Relaxed point defects in Ca2Cu2Ag (Cmmm)

Each is one defect in a periodic cell, named by the atoms that it adds and removes. Nearby atoms may have rearranged, and its site needn't be the most stable one. Unless it was free, the lattice is the bulk crystal's, which may come from another functional.

One Cu vacancy (Ag12Ca24Cu23), relaxed in r2SCAN:
59
Lattice="-6.0931 6.8374 7.7546 6.0931 6.8374 7.7546 0 27.3495 15.5092" pbc="T T T"
Ag 0 6.835 5.783
Cu 0 9.589 5.816
Ca -2.025 8.597 7.746
Ca 2.025 8.597 7.746
Ca 0 11.92 7.767
Cu -4.003 9.488 9.693
Cu 4.003 9.488 9.693
Cu 0 9.587 9.693
Cu -2.052 10.939 9.693
Cu 2.052 10.939 9.693
Ag -2.05 13.678 9.693
Ag 2.05 13.678 9.693
Ca -4.113 11.892 11.583
Ca 0 11.92 11.619
Ca 4.113 11.892 11.583
Ca -4.053 15.44 11.635
Ca 0 15.437 11.631
Ca 4.053 15.44 11.635
Ag -2.043 13.672 13.554
Ag 2.043 13.672 13.554
Cu -2.023 16.415 13.59
Cu 2.023 16.415 13.59
Cu -4.047 17.781 13.6
Cu 0 17.77 13.575
Cu 4.047 17.781 13.6
Ag 0 20.51 13.604
Cu 0 23.264 13.57
Ca 0 15.426 15.521
Ca -2.04 22.278 15.506
Ca 2.04 22.278 15.506
Ca 0 25.591 15.492
Ca -1.98 18.73 15.558
Ca 1.98 18.73 15.558
Ag 0 20.666 17.448
Cu -4.066 23.256 17.448
Cu 0 23.328 17.448
Cu 4.066 23.256 17.448
Cu -2.045 24.619 17.448
Cu 2.045 24.619 17.448
Ag -2.016 27.327 17.448
Ag 2.016 27.327 17.448
Ca -4.064 25.588 19.398
Ca 0 25.591 19.404
Ca 4.064 25.588 19.398
Ca -4.068 29.109 19.395
Ca 0 29.101 19.375
Ca 4.068 29.109 19.395
Ag -2.043 27.347 21.342
Ag 2.043 27.347 21.342
Cu -2.023 30.09 21.305
Cu 2.023 30.09 21.305
Cu 0 31.445 21.32
Cu -4.047 31.456 21.295
Cu 4.047 31.456 21.295
Ca 0 29.112 23.265
Ca -2.029 32.426 23.252
Ca 2.029 32.426 23.252
Cu 0 31.455 25.202
Ag 0 34.191 25.202
